Relaxed structures from a DFT study of interstitial H in amorphous InGaZnO4 of low density (5.53 g/cm³)

They can include metastable forms and reference structures, such as a clean host or a free molecule. Learned potentials proposed many of the starting structures, and made any amorphous part.

A periodic cell (Ga24HIn24O96Zn24, charge +1), relaxed in HSE06:
169
Lattice="13.1425 0 0 0 13.1425 0 0 0 13.1425" pbc="T T T"
O 3.697 0.071 0.013
Zn 7.631 2.044 0.234
Zn 5.413 4.36 0.202
O 11.271 1.108 0.337
Zn 10.226 7.02 0.299
O 5.391 10.727 0.34
O 12.071 7.485 0.358
O 11.366 4.338 0.734
O 3.62 5.072 0.667
Ga 6.617 12.081 0.865
Ga 8.444 9.668 0.996
In 11.776 9.815 1.032
Ga 2.395 8.263 1.064
O 4.22 7.837 1.23
O 7.08 8.375 1.204
O 2.632 10.094 1.177
Zn 2.403 3.571 1.329
In 12.926 5.66 1.341
O 0.845 13.001 1.277
Ga 5.418 9.241 1.479
O 6.237 5.451 1.554
O 10.002 8.866 1.601
O 8.03 11.276 1.599
Ga 12.22 0.299 1.656
In 9.563 4.085 1.796
O 9.182 6.158 1.778
Zn 3.935 0.522 1.883
O 11.54 11.753 2.047
O 8.183 2.337 2.099
Ga 4.516 6.129 2.051
Ga 7.416 6.746 2.098
O 5.886 0.001 2.235
O 3.648 2.365 2.302
O 1.463 7.191 2.278
In 1.493 11.313 2.345
O 0.972 4.283 2.535
O 0.053 9.628 2.525
O 12.155 1.558 3.039
O 11.978 6.75 3.068
O 5.625 9.89 3.198
In 10.059 7.769 3.345
O 3.324 12.349 3.324
O 3.637 5.066 3.431
Ga 0.243 8.002 3.407
In 6.963 1.51 3.469
O 5.326 6.954 3.54
O 10.263 3.908 3.725
O 7.987 7.446 3.733
Ga 3.915 3.258 3.832
In 5.285 11.735 3.962
In 10.389 1.845 4.121
Ga 1.621 5.117 4.102
In 11.774 11.316 4.109
O 0.613 11.947 4.08
In 0.105 2.738 4.304
Zn 6.181 8.489 4.438
O 10.702 9.566 4.391
Zn 11.398 5.342 4.499
O 5.568 2.884 4.58
O 2.281 3.382 4.806
Ga 4.077 6.513 4.849
O 6.197 0.213 4.865
O 10.716 12.968 4.87
O 8.542 1.573 5.039
O 13.118 4.678 5
O 2.247 6.522 5.072
In 2.206 12.875 5.052
O 0.197 8.303 5.217
O 10.319 6.821 5.297
Zn 8.359 6.566 5.486
O 4.45 8.2 5.677
O 0.876 1.25 5.79
O 3.56 1.299 5.806
O 11.59 2.34 5.822
Zn 9.067 12.919 5.937
Ga 5.378 1.351 6.036
In 11.453 8.532 6.014
O 5.339 10.944 5.971
Zn 6.032 4.221 6.08
O 7.254 8.106 6.188
O 7.906 4.877 6.331
O 4.849 5.621 6.278
Ga 2.239 2.418 6.42
Zn 8.454 2.933 6.376
O 7.932 11.522 6.442
Zn 1.456 7.497 6.536
Zn 8.228 9.689 6.463
O 2.535 11.521 6.476
In 12.067 0.39 6.633
In 3.717 9.861 6.64
O 12.319 11.415 6.64
O 6.486 2.552 7.084
In 5.615 7.31 7.29
O 9.905 9.388 7.3
Ga 6.328 11.792 7.294
Zn 0.92 10.873 7.367
Zn 11.648 3.294 7.486
O 5.468 0.262 7.585
O 1.975 9.143 7.601
O 10.125 13.074 7.647
O 9.564 3.241 7.951
O 2.211 3.252 7.966
O 11.954 8.054 7.967
Zn 10.81 11.186 7.983
O 1.409 6.683 8.325
O 4.733 8.907 8.346
In 8.272 5.039 8.439
O 12.198 1.483 8.51
O 12.454 4.612 8.506
Ga 6.174 1.529 8.713
Zn 1.273 4.811 8.69
O 6.626 6.282 8.734
Ga 10.243 8.14 8.671
O 9.886 6.301 8.797
In 9.806 1.449 9.056
O 6.525 11.385 9.076
O 1.173 11.754 9.066
Ga 0.12 7.684 9.155
O 7.713 1.095 9.532
O 5.045 2.701 9.598
In 2.807 8.708 9.585
Zn 3.07 2.731 9.65
Ga 11.344 5.423 9.684
O 11.419 10.601 9.665
Ga 0.092 1.274 10.015
In 5.71 9.82 9.98
In 2.884 12.292 10.009
H 5.463 12.515 9.963
O 9.405 8.85 10.08
O 4.801 0.006 10.335
O 1.992 1.177 10.265
O 7.666 4.21 10.309
Zn 5.601 6.65 10.347
O 0.84 8.945 10.28
O 12.304 6.781 10.443
O 3.729 7.082 10.35
O 2.24 4.333 10.535
O 3.812 10.372 10.559
In 0.093 10.966 10.719
Ga 5.981 3.669 10.814
O 10.481 4.412 10.905
O 6.533 8.272 10.977
Zn 8.174 0.06 11.096
O 9.996 1.495 11.068
O 12.796 2.788 11.057
Ga 10.233 10.3 11.114
O 12.821 13.099 11.251
Ga 8.282 8.124 11.355
O 9.537 11.96 11.364
O 5.197 5.154 11.522
Ga 8.847 4.777 11.61
Ga 1.031 3.694 11.803
O 1.898 11.688 11.813
In 2.991 5.936 11.908
Zn 10.971 13.086 11.938
Zn 0.169 7.351 12.014
Zn 5.138 0.843 12.132
O 8.859 6.548 12.085
O 11.812 10.332 12.229
In 11.075 2.881 12.32
O 5.929 2.688 12.44
O 8.963 9.459 12.403
O 1.999 7.72 12.528
In 1.583 0.487 12.574
O 6.999 0.233 12.692
O 0.859 5.295 12.676
Zn 3.52 11.067 12.778
O 1.772 2.511 12.982
O 8.854 3.546 12.976

A periodic cell (Ga24HIn24O96Zn24, charge +1), relaxed in r2SCAN:
169
Lattice="13.1425 0 0 0 13.1425 0 0 0 13.1425" pbc="T T T"
Zn 5.343 4.377 0.012
O 3.68 0.075 0.106
Zn 10.126 7.003 0.064
Zn 7.55 2.063 0.25
O 5.359 10.75 0.333
O 11.289 1.108 0.384
O 11.928 7.469 0.407
O 3.568 5.117 0.537
O 11.341 4.32 0.689
Ga 6.597 12.085 0.893
Ga 2.351 8.329 1.005
O 4.176 7.883 1.077
O 7.075 8.364 1.194
Ga 8.485 9.626 1.161
In 11.722 9.867 1.161
O 2.563 10.143 1.242
Zn 2.36 3.619 1.26
In 12.899 5.663 1.254
O 0.855 12.991 1.315
O 6.184 5.436 1.384
Ga 5.413 9.238 1.436
O 9.137 6.188 1.645
O 8.018 11.27 1.589
Ga 12.247 0.332 1.72
In 9.526 4.081 1.738
Ga 4.489 6.172 1.882
Zn 3.931 0.581 1.95
O 8.184 2.374 2.073
Ga 7.294 6.712 2.102
O 10.014 9.17 2.092
O 3.625 2.435 2.218
O 1.482 7.213 2.228
O 11.58 11.787 2.165
O 5.888 0.032 2.259
O 0.982 4.314 2.527
In 1.484 11.354 2.477
O 13.093 9.654 2.732
O 12.226 1.637 3.042
O 12.04 6.682 3.084
O 5.647 9.923 3.131
In 10.065 7.47 3.21
O 3.652 5.179 3.315
O 5.425 7.04 3.326
Ga 0.291 7.959 3.395
O 3.333 12.401 3.374
In 6.957 1.602 3.507
Ga 4.022 3.371 3.696
O 10.268 3.975 3.68
O 8.023 7.328 3.701
In 5.358 11.786 3.924
In 10.455 1.921 4.124
Ga 1.708 5.162 4.062
In 0.224 2.766 4.32
O 5.699 3.127 4.309
In 11.808 11.262 4.258
O 0.66 11.943 4.254
Zn 6.262 8.58 4.386
Zn 11.496 5.228 4.514
Ga 4.209 6.57 4.719
O 2.438 3.423 4.772
O 6.136 0.31 4.892
O 10.511 9.642 4.857
O 10.85 13.034 4.889
O 8.601 1.579 4.991
O 0.106 4.722 5.046
O 2.372 6.559 5.043
O 0.272 8.234 5.211
In 2.315 12.923 5.161
O 10.354 6.709 5.266
Zn 8.349 6.529 5.47
O 4.565 8.246 5.546
O 0.979 1.325 5.804
O 11.656 2.424 5.832
Zn 8.745 9.706 5.775
O 5.378 10.897 5.85
O 8.029 11.468 5.856
Zn 9.142 12.958 5.858
Zn 6.055 4.173 5.971
O 7.44 8.233 6.048
In 11.553 8.271 5.978
O 3.673 1.298 6.055
O 5.045 5.713 6.129
Ga 5.482 1.221 6.327
O 7.959 4.869 6.313
Ga 2.36 2.517 6.423
Zn 8.399 2.864 6.402
Zn 1.573 7.453 6.519
In 12.12 0.436 6.634
In 3.758 9.855 6.585
O 2.626 11.574 6.614
O 12.32 11.433 6.72
O 6.509 2.583 6.979
Ga 6.623 11.549 7.035
In 5.811 7.393 7.175
Zn 0.95 10.909 7.38
O 1.97 9.142 7.514
Zn 11.608 3.273 7.569
O 10.065 13.07 7.636
O 9.44 9.661 7.717
O 5.757 13.094 7.672
O 9.551 3.182 7.959
O 2.22 3.357 7.961
O 11.753 8.324 7.999
H 8.576 9.999 8.148
Zn 10.843 11.263 8.086
O 1.26 6.719 8.301
O 4.73 8.831 8.254
In 8.23 5.015 8.398
O 12.215 1.463 8.507
O 12.387 4.677 8.524
O 7.175 10.695 8.562
Zn 1.2 4.827 8.709
O 6.697 6.406 8.748
O 9.837 6.339 8.756
Ga 10.057 8.177 8.759
In 9.636 1.398 9.075
Ga 13.128 7.751 9.104
O 1.146 11.85 9.061
Ga 5.939 0.806 9.29
O 5.019 2.461 9.525
In 2.798 8.695 9.483
Zn 3.067 2.734 9.62
Ga 11.282 5.485 9.715
O 7.688 0.807 9.761
In 5.763 9.921 9.779
O 11.385 10.753 9.82
Ga 0.102 1.216 10.004
In 2.95 12.312 9.956
O 7.663 4.027 10.181
O 0.798 8.994 10.19
O 1.994 1.183 10.26
Zn 5.558 6.704 10.319
O 9.391 8.865 10.272
O 3.833 10.388 10.265
O 12.133 6.951 10.44
O 3.668 7.102 10.38
O 2.176 4.331 10.484
O 4.866 13.015 10.469
Ga 5.944 3.55 10.655
In 0.158 11.005 10.727
O 10.434 4.378 10.859
O 12.755 2.736 11.026
O 6.455 8.393 11.001
O 10.026 1.332 11.082
O 5.215 5.083 11.317
Ga 10.336 10.184 11.285
O 12.862 13.074 11.326
Zn 8.355 13.102 11.361
Ga 8.753 4.674 11.519
Ga 8.165 8.123 11.461
Ga 1.003 3.635 11.761
O 1.992 11.66 11.796
In 2.766 6.006 11.869
O 9.605 11.756 11.872
O 8.709 6.442 11.959
Zn 13.045 7.921 11.986
Zn 11.043 13.022 12.039
Zn 5.102 0.82 12.178
In 11.042 2.844 12.298
O 12.022 9.985 12.267
O 5.891 2.661 12.365
O 1.777 7.823 12.511
In 1.601 0.464 12.592
O 0.855 5.219 12.664
O 9.233 9.047 12.698
O 6.995 0.24 12.76
O 8.843 3.472 12.903
Zn 3.516 11.173 12.922
O 1.768 2.488 12.96

A periodic cell (Ga24HIn24O96Zn24, charge +1), relaxed in HSE06:
169
Lattice="13.1425 0 0 0 13.1425 0 0 0 13.1425" pbc="T T T"
Zn 10.089 6.988 0.024
O 3.67 0.079 0.13
Zn 7.524 2.071 0.251
O 11.292 1.088 0.383
O 11.898 7.345 0.375
O 5.367 10.75 0.352
O 3.557 5.135 0.504
O 11.336 4.225 0.719
Ga 6.607 12.075 0.917
Ga 2.341 8.334 1.024
O 4.169 7.896 1.079
Zn 2.363 3.618 1.237
In 12.86 5.6 1.227
O 7.061 8.356 1.21
Ga 8.475 9.595 1.163
In 11.669 9.978 1.204
O 2.576 10.145 1.277
O 0.822 12.955 1.317
O 6.157 5.435 1.374
Ga 5.407 9.239 1.452
O 9.109 6.142 1.609
O 8.045 11.255 1.558
Ga 12.236 0.352 1.744
In 9.514 4.045 1.732
Ga 4.473 6.181 1.862
Zn 3.946 0.588 1.971
O 8.147 2.39 2.073
Ga 7.271 6.693 2.094
O 10.011 9.139 2.091
O 3.629 2.443 2.208
O 11.548 11.829 2.243
O 5.9 0.02 2.279
O 1.524 7.224 2.27
O 0.989 4.324 2.501
In 1.48 11.345 2.49
O 13.106 9.653 2.661
O 12.04 6.669 3.047
O 12.232 1.648 3.07
In 10.06 7.394 3.134
O 5.671 9.95 3.131
O 3.654 5.189 3.294
O 5.418 7.05 3.308
Ga 0.269 7.966 3.35
O 3.333 12.409 3.394
In 6.968 1.608 3.524
Ga 4.026 3.386 3.674
O 10.264 3.978 3.671
O 8.038 7.284 3.674
In 5.35 11.796 3.941
Ga 1.716 5.18 4.025
In 10.483 1.955 4.178
In 0.247 2.775 4.325
O 5.698 3.132 4.288
In 11.814 11.323 4.33
O 0.676 11.914 4.268
Zn 6.26 8.581 4.369
Zn 11.507 5.233 4.497
Ga 4.21 6.587 4.706
O 2.446 3.426 4.751
O 6.136 0.323 4.894
O 10.543 9.729 4.918
O 10.869 13.083 4.942
O 8.617 1.6 4.995
O 0.12 4.727 5.005
O 2.388 6.536 5.052
O 10.368 6.738 5.218
O 0.257 8.219 5.168
In 2.317 12.921 5.172
Zn 8.374 6.537 5.455
O 4.569 8.263 5.528
O 0.998 1.334 5.784
Zn 8.758 9.74 5.799
O 11.689 2.454 5.856
Zn 6.071 4.188 5.939
In 11.554 8.285 5.943
O 5.373 10.916 5.861
O 8.036 11.499 5.887
Zn 9.156 12.984 5.896
O 7.454 8.243 6.018
O 3.677 1.297 6.06
O 5.076 5.737 6.095
Ga 5.483 1.23 6.329
O 7.975 4.886 6.325
Ga 2.377 2.528 6.404
Zn 8.394 2.881 6.414
Zn 1.561 7.458 6.495
In 3.768 9.852 6.585
O 2.64 11.567 6.601
In 12.139 0.472 6.665
O 12.343 11.49 6.753
O 6.502 2.601 6.957
Ga 6.619 11.56 7.044
In 5.832 7.399 7.144
Zn 0.975 10.927 7.4
O 1.982 9.141 7.495
Zn 11.607 3.257 7.627
O 9.44 9.671 7.745
O 5.773 13.113 7.674
O 10.074 13.097 7.682
O 2.242 3.375 7.936
O 9.545 3.169 7.979
O 11.751 8.31 7.963
Zn 10.868 11.29 8.12
O 4.731 8.795 8.232
H 8.584 10.004 8.171
O 1.248 6.733 8.288
In 8.224 5.04 8.4
O 12.283 1.47 8.505
O 12.388 4.683 8.551
O 7.146 10.695 8.566
Zn 1.206 4.837 8.696
O 6.684 6.41 8.722
O 9.833 6.343 8.759
Ga 10.078 8.182 8.761
In 9.564 1.405 9.097
Ga 13.122 7.765 9.091
O 1.155 11.847 9.09
Ga 5.919 0.789 9.306
O 5.026 2.45 9.522
In 2.79 8.681 9.454
Zn 3.067 2.739 9.6
Ga 11.279 5.497 9.725
O 7.663 0.786 9.793
In 5.744 9.894 9.752
O 11.411 10.719 9.841
Ga 0.125 1.195 10.015
In 2.945 12.306 9.984
O 7.682 4.014 10.158
O 0.807 8.995 10.176
O 3.821 10.383 10.18
O 2.007 1.179 10.262
Zn 5.53 6.702 10.296
O 9.41 8.85 10.281
O 12.114 6.983 10.419
O 3.636 7.109 10.401
O 2.167 4.328 10.482
O 4.848 13.012 10.482
Ga 5.963 3.535 10.638
In 0.174 10.985 10.742
O 10.454 4.396 10.89
O 12.755 2.7 11.045
O 6.45 8.393 10.972
O 10.021 1.324 11.078
O 5.248 5.071 11.279
Ga 10.346 10.164 11.297
O 12.88 13.049 11.33
Ga 8.154 8.115 11.436
Zn 8.345 13.074 11.391
Ga 8.755 4.657 11.51
Ga 1.01 3.604 11.75
O 2.003 11.652 11.815
In 2.71 6.022 11.872
O 8.672 6.427 11.923
O 9.621 11.74 11.861
Zn 13.007 7.907 12.012
Zn 11.052 13.02 12.024
Zn 5.096 0.815 12.19
In 11.039 2.821 12.294
O 12.006 9.973 12.319
O 5.883 2.661 12.352
O 1.738 7.817 12.545
In 1.593 0.444 12.615
O 0.846 5.18 12.659
O 9.208 9.019 12.697
O 6.986 0.231 12.781
O 8.838 3.459 12.892
O 1.763 2.461 12.955
Zn 3.516 11.19 12.98
Zn 5.329 4.402 13.114

A periodic cell (Ga24HIn24O96Zn24, charge +1), relaxed in r2SCAN:
169
Lattice="13.1425 0 0 0 13.1425 0 0 0 13.1425" pbc="T T T"
O 3.7 0.052 0.079
Zn 5.344 4.356 0.077
Zn 7.537 2.081 0.255
Zn 10.005 7.135 0.256
O 5.397 10.735 0.3
O 11.294 1.062 0.379
O 11.88 7.437 0.363
O 3.551 5.093 0.571
O 11.282 4.268 0.763
Ga 6.606 12.085 0.874
Ga 8.362 9.628 0.987
In 11.757 9.8 1.115
Zn 2.358 3.589 1.244
In 12.798 5.652 1.238
O 4.063 7.841 1.216
Ga 2.206 8.348 1.238
O 6.973 8.376 1.21
O 2.813 10.133 1.293
O 0.925 13.03 1.297
O 6.18 5.431 1.441
Ga 5.287 9.245 1.46
O 8.03 11.267 1.568
Ga 12.305 0.324 1.692
O 9.946 8.967 1.688
In 9.43 4.163 1.78
O 9.032 6.241 1.789
Zn 3.925 0.606 1.906
Ga 4.48 6.139 1.92
O 8.12 2.411 2.088
O 11.743 11.717 2.123
O 3.661 2.452 2.212
Ga 7.217 6.78 2.228
O 0.36 9.416 2.228
O 5.897 0.03 2.264
In 1.564 11.342 2.364
O 0.952 4.261 2.458
O 1.47 7.013 2.502
O 12.286 1.605 3.048
O 11.908 6.77 3.016
O 5.571 9.895 3.163
O 3.623 5.152 3.339
In 10 7.746 3.332
O 3.349 12.449 3.345
O 5.453 6.964 3.395
Ga 0.155 7.985 3.429
In 6.939 1.563 3.504
O 10.237 4.035 3.702
Ga 3.925 3.333 3.759
Ga 1.631 5.417 3.838
O 7.953 7.537 3.819
In 5.311 11.778 3.881
In 10.516 2.012 4.086
In 0.271 2.896 4.221
In 11.867 11.377 4.243
O 0.756 11.784 4.187
O 10.943 9.539 4.266
O 5.572 2.928 4.461
Zn 11.426 5.386 4.497
Zn 6.252 8.579 4.463
Ga 4.175 6.504 4.749
O 2.344 3.394 4.77
O 8.628 1.654 4.937
O 0.07 4.869 4.883
O 10.85 13.096 4.851
O 6.263 0.186 4.97
O 2.369 6.523 5.123
In 2.293 12.9 5.122
O 0.197 8.274 5.226
O 10.323 6.845 5.309
Zn 8.379 6.614 5.556
O 4.572 8.169 5.575
O 0.943 1.268 5.785
O 11.693 2.48 5.816
O 5.463 10.798 5.795
Zn 9.17 13.128 5.793
O 3.645 1.296 5.946
Zn 6.076 4.144 6.02
In 11.428 8.551 6.005
Ga 5.454 1.328 6.199
O 4.916 5.564 6.163
O 7.943 4.899 6.332
O 7.286 8.079 6.333
Ga 2.313 2.481 6.4
Zn 8.444 2.923 6.378
Zn 1.468 7.453 6.508
In 3.757 9.781 6.549
O 8.15 11.661 6.508
In 12.156 0.497 6.62
O 2.711 11.549 6.564
O 12.374 11.466 6.616
O 6.573 2.542 6.994
Ga 6.333 11.737 7.066
In 5.628 7.183 7.277
Zn 8.022 9.537 7.258
Zn 1 10.903 7.329
O 9.921 9.438 7.35
H 8.616 11.84 7.354
Zn 11.633 3.336 7.54
O 1.949 9.145 7.492
O 10.098 13.037 7.625
O 5.501 0.081 7.662
O 9.584 3.189 7.947
O 11.977 8.067 7.945
O 2.201 3.275 7.968
Zn 10.951 11.192 7.993
O 4.654 8.751 8.28
In 8.236 5.002 8.432
O 1.467 6.708 8.368
O 12.175 1.479 8.519
O 6.931 10.651 8.466
O 12.453 4.672 8.552
Zn 1.276 4.812 8.714
Ga 10.288 8.114 8.692
O 6.577 6.226 8.822
O 9.86 6.292 8.801
O 1.15 11.818 9.025
In 9.692 1.405 9.065
Ga 0.1 7.633 9.157
Ga 5.913 0.896 9.264
O 5.03 2.536 9.542
In 2.776 8.64 9.457
O 7.69 0.738 9.622
Zn 3.073 2.74 9.648
Ga 11.311 5.441 9.741
O 11.418 10.658 9.727
In 5.667 9.846 9.832
In 2.941 12.318 9.93
Ga 0.084 1.224 10.006
O 9.367 8.876 10.04
O 1.98 1.172 10.248
O 7.709 4.003 10.226
O 0.826 8.937 10.255
O 3.776 10.382 10.281
Zn 5.507 6.67 10.415
O 4.858 13.05 10.435
O 2.194 4.339 10.505
O 12.166 6.904 10.46
O 3.65 7.177 10.571
Ga 5.973 3.586 10.695
In 0.154 10.967 10.699
O 10.457 4.355 10.897
O 6.472 8.334 10.931
O 9.98 1.368 11.091
O 12.745 2.71 11.066
Ga 10.285 10.188 11.18
Zn 8.32 0.006 11.308
Ga 8.215 8.074 11.266
O 12.849 13.043 11.283
O 5.237 5.075 11.405
Ga 8.786 4.706 11.555
O 9.605 11.803 11.693
Ga 1.009 3.628 11.753
O 1.981 11.648 11.785
In 2.692 6.064 12.001
O 8.744 6.478 11.987
Zn 13.004 7.934 11.995
Zn 11.033 13.028 11.997
Zn 5.106 0.824 12.157
O 11.958 9.984 12.203
In 11.022 2.838 12.348
O 5.885 2.65 12.381
In 1.625 0.46 12.547
O 9.054 9.204 12.459
O 7.003 0.247 12.745
O 0.808 5.191 12.676
O 1.654 7.804 12.749
O 1.814 2.473 12.92
O 8.821 3.503 12.94
Zn 3.548 11.143 12.853

A periodic cell (Ga24HIn24O96Zn24, charge +1), relaxed in HSE06:
169
Lattice="13.1425 0 0 0 13.1425 0 0 0 13.1425" pbc="T T T"
Zn 5.353 4.383 0.049
O 3.685 0.057 0.111
Zn 10.005 7.112 0.245
Zn 7.521 2.091 0.264
O 11.875 7.331 0.324
O 5.385 10.744 0.349
O 11.308 1.078 0.364
O 3.565 5.118 0.551
O 11.273 4.209 0.769
Ga 6.605 12.091 0.904
Ga 8.378 9.628 0.985
In 11.692 9.963 1.133
Zn 2.351 3.613 1.215
In 12.76 5.609 1.195
O 4.119 7.854 1.207
Ga 2.28 8.309 1.212
O 7.003 8.373 1.217
O 2.739 10.112 1.321
O 0.874 12.981 1.286
O 6.193 5.436 1.433
Ga 5.34 9.243 1.482
O 8.038 11.263 1.556
Ga 12.288 0.372 1.711
O 9.968 8.983 1.684
In 9.43 4.143 1.778
O 9.046 6.219 1.779
Zn 3.922 0.618 1.937
Ga 4.505 6.142 1.913
O 8.088 2.433 2.094
O 3.629 2.464 2.205
Ga 7.247 6.767 2.215
O 11.622 11.819 2.162
O 5.896 0.031 2.288
O 0.189 9.545 2.321
O 0.957 4.336 2.427
In 1.53 11.334 2.396
O 1.507 7.138 2.533
O 11.912 6.794 3
O 12.299 1.658 3.059
O 5.611 9.916 3.173
O 3.611 5.175 3.321
In 10.017 7.775 3.329
O 5.463 6.96 3.39
Ga 0.125 8.04 3.407
O 3.342 12.438 3.36
In 6.942 1.576 3.52
Ga 3.916 3.357 3.733
O 10.242 4.029 3.692
Ga 1.62 5.482 3.802
O 7.979 7.52 3.797
In 5.303 11.786 3.899
In 10.546 2.034 4.132
In 0.293 2.924 4.233
In 11.853 11.38 4.248
O 0.721 11.841 4.186
O 10.875 9.58 4.324
O 5.568 2.955 4.413
Zn 6.267 8.566 4.45
Zn 11.432 5.402 4.462
Ga 4.17 6.519 4.739
O 2.35 3.372 4.758
O 0.081 4.889 4.846
O 8.647 1.654 4.935
O 10.882 13.115 4.878
O 6.26 0.199 4.968
O 2.37 6.527 5.12
In 2.287 12.899 5.127
O 0.165 8.28 5.215
O 10.332 6.857 5.292
Zn 8.396 6.605 5.54
O 4.578 8.181 5.556
O 0.961 1.269 5.787
O 11.728 2.489 5.834
O 5.44 10.823 5.807
Zn 9.189 13.121 5.788
O 3.654 1.277 5.96
Zn 6.08 4.149 5.972
In 11.416 8.548 6.013
O 4.928 5.576 6.137
Ga 5.455 1.308 6.22
O 7.95 4.897 6.339
O 7.293 8.075 6.309
Ga 2.331 2.474 6.39
Zn 8.432 2.918 6.387
Zn 1.445 7.456 6.494
In 3.759 9.767 6.548
O 2.697 11.515 6.519
O 8.15 11.659 6.503
In 12.184 0.496 6.618
O 12.384 11.486 6.643
O 6.557 2.551 6.962
Ga 6.341 11.726 7.072
In 5.644 7.174 7.245
Zn 8.039 9.539 7.222
Zn 1.012 10.901 7.344
H 8.629 11.852 7.336
O 9.928 9.427 7.373
O 1.961 9.134 7.489
Zn 11.624 3.291 7.592
O 10.071 13.024 7.647
O 5.528 0.074 7.678
O 2.227 3.284 7.947
O 11.978 8.067 7.945
O 9.57 3.154 7.962
Zn 10.963 11.198 8.016
O 4.655 8.707 8.255
In 8.234 5.01 8.43
O 1.448 6.706 8.361
O 6.926 10.622 8.45
O 12.205 1.444 8.511
O 12.449 4.653 8.57
Zn 1.277 4.805 8.7
Ga 10.298 8.103 8.704
O 6.58 6.231 8.795
O 9.861 6.283 8.8
O 1.169 11.802 9.047
In 9.64 1.376 9.069
Ga 0.097 7.636 9.159
Ga 5.901 0.868 9.294
In 2.774 8.622 9.438
O 5.042 2.516 9.546
Zn 3.076 2.728 9.627
O 7.673 0.713 9.658
Ga 11.315 5.441 9.746
In 5.66 9.802 9.79
O 11.437 10.65 9.751
Ga 0.097 1.199 10.006
In 2.941 12.303 9.961
O 9.393 8.859 10.061
O 1.986 1.16 10.246
O 7.715 4.012 10.215
O 3.78 10.372 10.183
O 0.835 8.93 10.258
Zn 5.499 6.663 10.389
O 2.192 4.319 10.499
O 12.162 6.909 10.45
O 4.838 13.048 10.46
O 3.635 7.163 10.559
Ga 5.986 3.571 10.687
In 0.17 10.952 10.705
O 10.465 4.366 10.912
O 6.479 8.331 10.911
O 9.98 1.356 11.076
O 12.743 2.682 11.061
Ga 10.298 10.178 11.189
Ga 8.216 8.073 11.267
O 12.87 13.02 11.286
Zn 8.322 13.125 11.343
O 5.252 5.064 11.374
Ga 8.788 4.701 11.553
Ga 1.012 3.592 11.738
O 9.628 11.792 11.708
O 2.001 11.637 11.8
In 2.679 6.04 11.974
O 8.728 6.472 11.976
Zn 12.999 7.931 12.02
Zn 11.049 13.035 11.99
Zn 5.096 0.821 12.18
O 11.961 9.979 12.237
In 11.016 2.828 12.329
O 5.882 2.653 12.376
O 9.052 9.198 12.461
In 1.612 0.438 12.565
O 0.828 5.145 12.675
O 6.995 0.243 12.769
O 1.667 7.769 12.751
O 1.794 2.445 12.923
O 8.816 3.501 12.934
Zn 3.531 11.161 12.94
